Relaxed structures from a DFT study of an adatom of Sb on free-standing monolayer antimonene (buckled honeycomb)

They can include metastable forms and reference structures, such as a clean host or a free molecule. Learned potentials proposed many of the starting structures, and made any amorphous part.

A slab (Sb73, net moment 1 μB), relaxed in HSE06:
73
Lattice="24.4802 0 0 -12.2401 21.2005 0 0 0 18" pbc="T T F"
Sb 12.214 0.004 6.899
Sb 16.346 0.037 6.883
Sb 14.33 3.571 6.939
Sb 6.098 10.587 6.878
Sb 10.249 10.635 6.911
Sb 4.024 14.107 6.858
Sb 8.194 14.155 6.854
Sb 1.98 17.65 6.868
Sb 6.143 17.695 6.874
Sb 10.17 3.544 7.004
Sb 8.145 7.047 6.996
Sb 12.288 7.1 6.951
Sb -0.081 14.096 7.145
Sb 16.394 7.104 7.181
Sb 1.954 10.516 7.201
Sb 14.344 10.656 7.164
Sb 12.322 14.222 7.231
Sb -2.161 17.65 7.202
Sb 20.456 0.053 7.297
Sb 18.468 3.575 7.266
Sb 4.036 7.042 7.298
Sb 10.262 17.71 7.279
Sb -4.128 21.191 7.295
Sb -2.056 10.548 7.435
Sb -6.097 10.62 7.385
Sb -4.139 14.159 7.427
Sb 6.041 3.499 7.545
Sb -4.018 7.048 7.521
Sb -8.152 14.21 7.497
Sb -6.276 17.774 7.736
Sb 0.005 6.893 7.754
Sb -1.927 3.497 7.918
Sb -10.185 17.801 7.891
Sb 3.982 0.124 8.367
Sb 2.091 3.402 8.38
Sb 8.144 11.797 8.446
Sb 6.097 15.296 8.417
Sb 4.048 18.842 8.433
Sb 0.05 0.04 8.461
Sb 14.279 1.169 8.477
Sb 12.267 4.728 8.534
Sb 10.218 8.28 8.52
Sb 4.123 11.805 8.54
Sb 2.074 15.339 8.537
Sb 10.307 1.207 8.634
Sb 6.192 8.341 8.622
Sb 0.034 18.88 8.554
Sb 18.24 1.127 8.712
Sb 16.272 4.696 8.703
Sb 8.283 4.794 8.742
Sb 14.249 8.241 8.681
Sb 12.191 11.763 8.674
Sb 10.088 15.246 8.681
Sb 8.037 18.78 8.709
Sb 0.049 11.827 8.87
Sb 16.282 11.752 8.949
Sb -1.984 15.342 8.868
Sb 18.309 8.244 8.963
Sb 2.142 8.315 9.011
Sb -4.081 11.789 9.025
Sb -3.981 18.911 9.005
Sb 14.216 15.227 9.124
Sb 6.455 1.235 9.25
Sb 20.287 4.715 9.156
Sb -2.05 8.281 9.179
Sb -6.106 15.3 9.162
Sb 4.292 4.989 9.256
Sb 22.065 1.104 9.408
Sb 11.982 18.567 9.39
Sb -0.058 4.774 9.69
Sb -8.148 18.774 9.669
Sb 3.113 1.798 10.515
Sb 0.739 0.43 11.146

A slab (Sb73, net moment 1 μB), relaxed in HSE06:
73
Lattice="24.4802 0 0 -12.2401 21.2005 0 0 0 18" pbc="T T F"
Sb -2.033 3.802 7.123
Sb -11.976 21.079 7.225
Sb 2.08 3.501 7.588
Sb 18.306 3.52 7.559
Sb -4.099 7.172 7.557
Sb -10.161 17.616 7.62
Sb 10.154 17.634 7.638
Sb 8.006 21.11 7.589
Sb -8.081 21.175 7.553
Sb 6.117 3.547 7.74
Sb 16.297 7.093 7.674
Sb 0.018 7.193 7.668
Sb 12.239 14.126 7.75
Sb -6.082 17.647 7.747
Sb 8.184 0.01 7.795
Sb 10.195 3.529 7.804
Sb 14.262 3.524 7.766
Sb 4.066 7.087 7.79
Sb 8.146 7.079 7.805
Sb 12.22 7.073 7.767
Sb -6.116 10.637 7.75
Sb 10.18 10.611 7.813
Sb 14.272 10.615 7.763
Sb -2.021 10.656 7.782
Sb -8.139 14.133 7.767
Sb -4.052 14.152 7.831
Sb 4.068 21.176 7.846
Sb 2.05 10.629 7.887
Sb 6.101 10.618 7.885
Sb 8.132 14.132 7.857
Sb 0.024 14.156 7.939
Sb -2.009 17.674 7.895
Sb 6.089 17.663 7.894
Sb 0.014 21.192 7.88
Sb 4.072 14.151 7.961
Sb 2.049 17.669 7.974
Sb 22.587 1.295 8.456
Sb 20.484 4.694 8.994
Sb 1.969 1.113 9.137
Sb -0.119 4.55 9.096
Sb 12.249 18.928 9.08
Sb -8.176 18.879 9.231
Sb 6.063 1.168 9.305
Sb 18.414 1.257 9.295
Sb 4.024 4.675 9.316
Sb 16.366 4.73 9.267
Sb -2.078 8.232 9.27
Sb 14.29 8.241 9.342
Sb 18.367 8.227 9.272
Sb 14.282 15.334 9.329
Sb 8.232 18.879 9.34
Sb 10.193 1.195 9.441
Sb 14.299 1.22 9.445
Sb 8.137 4.708 9.389
Sb 12.244 4.727 9.386
Sb 2.01 8.22 9.409
Sb 6.104 8.222 9.436
Sb 10.2 8.245 9.404
Sb -4.088 11.776 9.401
Sb 12.245 11.792 9.387
Sb 16.318 11.78 9.374
Sb -6.124 15.321 9.397
Sb 10.228 15.356 9.355
Sb -4.111 18.863 9.413
Sb -0.019 11.762 9.488
Sb 4.084 11.774 9.535
Sb 8.173 11.777 9.468
Sb -2.057 15.319 9.503
Sb 6.149 15.323 9.525
Sb -0.009 18.873 9.539
Sb 4.104 18.882 9.54
Sb 2.042 15.317 9.587
Sb -1.027 2.234 10.877

A slab (Sb73, net moment 1 μB), relaxed in HSE06:
73
Lattice="24.4802 0 0 -12.2401 21.2005 0 0 0 18" pbc="T T F"
Sb 16.343 0.024 6.858
Sb 14.321 3.56 6.915
Sb 12.279 7.091 6.945
Sb 6.1 10.574 6.921
Sb 10.244 10.624 6.926
Sb 4.027 14.093 6.877
Sb 8.193 14.139 6.868
Sb 1.978 17.64 6.873
Sb 6.143 17.679 6.864
Sb -0.033 21.196 6.913
Sb 10.163 3.535 7.039
Sb 8.143 7.036 7.043
Sb 16.394 7.097 7.127
Sb 14.341 10.651 7.133
Sb 18.472 3.565 7.212
Sb 1.964 10.506 7.224
Sb -0.076 14.09 7.15
Sb 12.323 14.214 7.224
Sb -2.161 17.648 7.223
Sb 20.463 0.042 7.261
Sb 4.046 7.031 7.349
Sb -6.093 10.618 7.336
Sb 10.266 17.696 7.264
Sb -4.128 21.188 7.347
Sb -2.046 10.542 7.413
Sb -4.135 14.159 7.416
Sb -4.007 7.04 7.471
Sb -8.149 14.21 7.479
Sb 6.046 3.49 7.609
Sb 0.018 6.883 7.755
Sb -6.272 17.775 7.761
Sb -1.916 3.489 7.891
Sb -10.176 17.797 7.896
Sb 0.057 0.034 8.447
Sb 3.99 0.121 8.414
Sb 2.098 3.393 8.414
Sb 6.1 15.293 8.427
Sb 4.053 18.839 8.422
Sb 14.29 1.164 8.463
Sb 12.282 4.723 8.535
Sb 10.232 8.273 8.541
Sb 8.152 11.792 8.475
Sb 2.076 15.333 8.548
Sb 14.264 8.233 8.646
Sb 4.122 11.8 8.573
Sb 0.041 18.872 8.568
Sb 18.247 1.124 8.67
Sb 10.319 1.199 8.669
Sb 16.282 4.691 8.655
Sb 6.197 8.335 8.675
Sb 12.205 11.754 8.666
Sb 10.095 15.241 8.681
Sb 8.041 18.777 8.687
Sb 8.293 4.788 8.795
Sb 18.312 8.235 8.905
Sb 16.289 11.74 8.911
Sb 0.042 11.818 8.873
Sb -1.983 15.329 8.873
Sb 2.135 8.309 9.04
Sb -4.084 11.776 8.993
Sb -3.975 18.896 9.041
Sb 20.286 4.708 9.106
Sb 14.221 15.216 9.116
Sb -2.058 8.271 9.152
Sb -6.106 15.284 9.157
Sb 6.462 1.224 9.311
Sb 4.29 4.981 9.312
Sb 22.065 1.096 9.376
Sb 11.98 18.563 9.377
Sb -0.072 4.765 9.69
Sb -8.151 18.759 9.696
Sb 3.095 1.787 10.558
Sb 0.719 0.399 11.142

A slab (Sb73, charge -1), relaxed in HSE06:
73
Lattice="24.4802 0 0 -12.2401 21.2005 0 0 0 18" pbc="T T F"
Sb 16.329 0.033 6.814
Sb 4.046 14.09 6.841
Sb 1.988 17.633 6.804
Sb -0.055 21.198 6.837
Sb 14.339 3.572 6.929
Sb 6.146 10.62 6.886
Sb 6.186 17.67 6.88
Sb 10.183 3.541 6.98
Sb 8.169 7.051 6.998
Sb 12.306 7.108 7.015
Sb 10.276 10.642 7.023
Sb 8.244 14.173 6.952
Sb -0.083 14.064 7.129
Sb 20.413 0.007 7.238
Sb 4.073 7.088 7.209
Sb 1.958 10.484 7.191
Sb -2.174 17.627 7.17
Sb 18.486 3.568 7.257
Sb 16.406 7.102 7.254
Sb 14.352 10.655 7.315
Sb -4.16 21.181 7.266
Sb 12.329 14.214 7.417
Sb 10.33 17.729 7.442
Sb 6.045 3.487 7.481
Sb -2.04 10.487 7.497
Sb -6.094 10.599 7.496
Sb -4.144 14.116 7.48
Sb -3.995 7.037 7.566
Sb -8.16 14.189 7.645
Sb 0.016 6.802 7.764
Sb -6.288 17.741 7.785
Sb -1.915 3.437 7.869
Sb -10.202 17.776 8.05
Sb 2.164 3.432 8.173
Sb 3.943 0.051 8.338
Sb 14.257 1.139 8.415
Sb 6.08 15.287 8.441
Sb 4.048 18.84 8.367
Sb 12.274 4.698 8.537
Sb 4.124 11.791 8.523
Sb 8.147 11.806 8.52
Sb 2.077 15.333 8.489
Sb 0.038 18.868 8.481
Sb 0.058 0.091 8.634
Sb 10.286 1.188 8.587
Sb 10.215 8.252 8.577
Sb 6.198 8.354 8.594
Sb 18.22 1.096 8.654
Sb 16.288 4.656 8.712
Sb 8.275 4.767 8.708
Sb 8.024 18.798 8.74
Sb 14.262 8.208 8.775
Sb 12.192 11.74 8.828
Sb 10.086 15.267 8.831
Sb 0.075 11.81 8.872
Sb -1.966 15.334 8.854
Sb 18.338 8.203 9.041
Sb 2.156 8.258 8.966
Sb -3.971 18.909 8.981
Sb 20.331 4.67 9.146
Sb 4.297 5.016 9.146
Sb 16.309 11.729 9.09
Sb -4.042 11.761 9.095
Sb 6.392 1.225 9.207
Sb -1.995 8.208 9.229
Sb -6.067 15.288 9.24
Sb 14.231 15.215 9.3
Sb 22.009 1.085 9.37
Sb 12.011 18.625 9.578
Sb 0.015 4.533 9.681
Sb -8.111 18.77 9.744
Sb 3.078 1.858 10.376
Sb 0.524 1.081 11.196

A slab (Sb73, charge +1), relaxed in rev-vdW-DF2:
73
Lattice="24.5874 0 0 -12.2937 21.2933 0 0 0 18" pbc="T T F"
Sb 8.127 14.126 7.012
Sb 10.09 17.675 7.147
Sb 10.289 10.603 7.166
Sb 12.408 14.212 7.233
Sb 6.075 10.573 7.252
Sb 3.969 14.205 7.315
Sb 6.042 17.822 7.37
Sb 8.194 7.032 7.483
Sb 12.379 7.051 7.461
Sb 14.464 10.629 7.469
Sb 1.948 17.78 7.641
Sb 10.248 3.512 7.71
Sb 14.431 3.53 7.702
Sb 1.951 10.609 7.671
Sb 12.333 0.003 7.786
Sb 16.518 0.024 7.759
Sb 4.06 7.057 7.8
Sb 16.521 7.067 7.757
Sb -0.112 14.214 7.778
Sb -8.102 14.255 7.784
Sb -6.075 10.639 7.869
Sb -10.12 17.882 7.884
Sb 20.632 0.048 8.01
Sb 18.587 3.52 8.031
Sb -2.095 10.657 7.967
Sb -4.147 14.291 8.015
Sb -2.181 17.77 8.005
Sb 6.092 3.514 8.101
Sb -4.006 7.042 8.136
Sb -4.098 21.281 8.072
Sb -0.003 7.066 8.218
Sb -12.213 21.27 8.214
Sb -6.302 17.923 8.31
Sb -1.867 3.637 8.469
Sb 8.194 11.825 8.733
Sb 10.154 15.264 8.697
Sb 2.036 3.514 8.782
Sb 6.179 15.314 8.791
Sb 3.923 0.241 8.876
Sb 12.256 11.843 8.874
Sb 10.287 8.349 8.966
Sb 4.172 11.874 8.995
Sb 6.238 8.387 9.112
Sb 11.948 18.577 9.13
Sb 8.193 18.68 9.09
Sb 12.332 4.785 9.24
Sb 14.328 8.304 9.173
Sb 14.209 15.319 9.205
Sb 2.115 15.366 9.199
Sb 4.106 18.85 9.235
Sb 16.316 11.817 9.329
Sb 14.424 1.193 9.379
Sb 8.305 4.855 9.371
Sb 0.057 11.874 9.445
Sb 10.368 1.251 9.488
Sb 16.378 4.735 9.451
Sb 2.18 8.416 9.521
Sb 0.029 18.947 9.45
Sb 18.469 1.1 9.606
Sb 18.399 8.299 9.558
Sb -4.138 11.878 9.601
Sb -2.013 15.387 9.608
Sb -6.249 15.383 9.685
Sb 4.287 5.001 9.8
Sb -2.046 8.395 9.757
Sb -4.078 18.988 9.818
Sb 6.409 1.287 9.913
Sb 20.444 4.728 9.876
Sb 22.546 1.156 9.971
Sb -8.46 18.862 10.054
Sb -0.006 4.977 10.207
Sb 2.791 1.86 10.988
Sb -11.705 21.281 10.978

A slab (Sb73, net moment 1 μB), relaxed in rev-vdW-DF2:
73
Lattice="24.5874 0 0 -12.2937 21.2933 0 0 0 18" pbc="T T F"
Sb 16.416 0.037 6.89
Sb 4.037 14.145 6.929
Sb 8.239 14.197 6.905
Sb 1.977 17.716 6.919
Sb 6.168 17.755 6.865
Sb 12.253 0.001 6.985
Sb 14.387 3.588 7.002
Sb 6.127 10.613 7.004
Sb 10.298 10.667 7.015
Sb 10.207 3.556 7.142
Sb 12.342 7.128 7.061
Sb 8.181 7.067 7.151
Sb 20.549 0.051 7.257
Sb 18.559 3.599 7.288
Sb 16.475 7.139 7.262
Sb 1.967 10.545 7.342
Sb 14.418 10.698 7.266
Sb -0.084 14.145 7.257
Sb 12.393 14.271 7.296
Sb -2.177 17.724 7.325
Sb 10.319 17.769 7.263
Sb 4.065 7.063 7.471
Sb -6.113 10.665 7.499
Sb -4.147 21.284 7.455
Sb -4.021 7.083 7.613
Sb -2.055 10.587 7.566
Sb -4.152 14.217 7.558
Sb -8.172 14.267 7.61
Sb 6.076 3.511 7.721
Sb 0.023 6.917 7.89
Sb -6.292 17.852 7.874
Sb -1.912 3.531 7.954
Sb -10.195 17.869 7.952
Sb 0.086 0.049 8.388
Sb 4.007 0.125 8.504
Sb 2.115 3.405 8.512
Sb 6.132 15.371 8.481
Sb 4.083 18.922 8.472
Sb 14.363 1.163 8.555
Sb 8.189 11.858 8.573
Sb 2.099 15.411 8.642
Sb 18.34 1.119 8.736
Sb 12.342 4.741 8.67
Sb 10.278 8.317 8.679
Sb 4.15 11.864 8.685
Sb 10.139 15.324 8.747
Sb 8.08 18.863 8.709
Sb 0.055 18.958 8.669
Sb 10.375 1.205 8.796
Sb 16.358 4.699 8.787
Sb 14.325 8.269 8.81
Sb 6.232 8.383 8.812
Sb 12.251 11.816 8.796
Sb 8.337 4.812 8.938
Sb 0.056 11.881 9.032
Sb -1.979 15.406 9.023
Sb 18.393 8.266 9.091
Sb 16.357 11.796 9.091
Sb 20.379 4.709 9.236
Sb 2.155 8.351 9.203
Sb -4.095 11.833 9.183
Sb 14.27 15.293 9.237
Sb -3.984 18.985 9.184
Sb -2.058 8.304 9.333
Sb -6.13 15.36 9.323
Sb 22.189 1.083 9.403
Sb 12.034 18.675 9.407
Sb 6.49 1.233 9.452
Sb 4.315 5.001 9.462
Sb -0.075 4.763 9.83
Sb -8.201 18.842 9.819
Sb 3.088 1.775 10.685
Sb 0.65 0.378 11.135

A slab (Sb73, charge -1), relaxed in rev-vdW-DF2:
73
Lattice="24.5874 0 0 -12.2937 21.2933 0 0 0 18" pbc="T T F"
Sb 12.216 -0.002 6.847
Sb 16.393 0.036 6.774
Sb 4.057 14.143 6.845
Sb 1.986 17.705 6.796
Sb 6.215 17.746 6.836
Sb 14.391 3.59 6.914
Sb 6.165 10.656 6.917
Sb 8.283 14.232 6.934
Sb 10.213 3.557 7.024
Sb 12.354 7.139 7.025
Sb 10.318 10.683 7.027
Sb 8.193 7.074 7.05
Sb 20.498 0.008 7.168
Sb 18.571 3.596 7.224
Sb 16.48 7.141 7.25
Sb -0.09 14.121 7.172
Sb -2.198 17.706 7.215
Sb 4.084 7.109 7.295
Sb 1.962 10.522 7.256
Sb 14.418 10.707 7.321
Sb -4.194 21.278 7.341
Sb 12.388 14.278 7.412
Sb 10.386 17.808 7.403
Sb -6.118 10.654 7.524
Sb -4.165 14.183 7.528
Sb 6.066 3.503 7.574
Sb -4.007 7.081 7.586
Sb -2.046 10.534 7.555
Sb -8.192 14.258 7.676
Sb 0.018 6.844 7.818
Sb -1.915 3.471 7.86
Sb -6.32 17.83 7.85
Sb -10.232 17.855 8.072
Sb 2.177 3.441 8.249
Sb 3.954 0.055 8.419
Sb 14.323 1.142 8.428
Sb 4.073 18.927 8.362
Sb 2.096 15.409 8.531
Sb 6.11 15.362 8.451
Sb 0.047 18.953 8.524
Sb 0.079 0.114 8.597
Sb 18.306 1.099 8.634
Sb 12.337 4.718 8.582
Sb 10.265 8.294 8.631
Sb 4.15 11.857 8.588
Sb 8.184 11.868 8.556
Sb 10.34 1.194 8.663
Sb 16.36 4.671 8.722
Sb 6.23 8.399 8.683
Sb 8.062 18.891 8.719
Sb 8.321 4.793 8.807
Sb 14.325 8.244 8.808
Sb 10.128 15.346 8.841
Sb 12.241 11.793 8.86
Sb -1.971 15.405 8.932
Sb 0.078 11.87 8.963
Sb 18.41 8.237 9.085
Sb 2.161 8.299 9.077
Sb 16.373 11.78 9.143
Sb -3.982 18.991 9.078
Sb 20.411 4.684 9.167
Sb -4.069 11.815 9.174
Sb 6.422 1.232 9.33
Sb 4.314 5.039 9.275
Sb -2.015 8.241 9.312
Sb 14.278 15.279 9.346
Sb -6.099 15.352 9.321
Sb 22.1 1.083 9.351
Sb 12.054 18.735 9.583
Sb -0.011 4.538 9.755
Sb -8.162 18.842 9.839
Sb 3.075 1.86 10.499
Sb 0.465 1.053 11.226
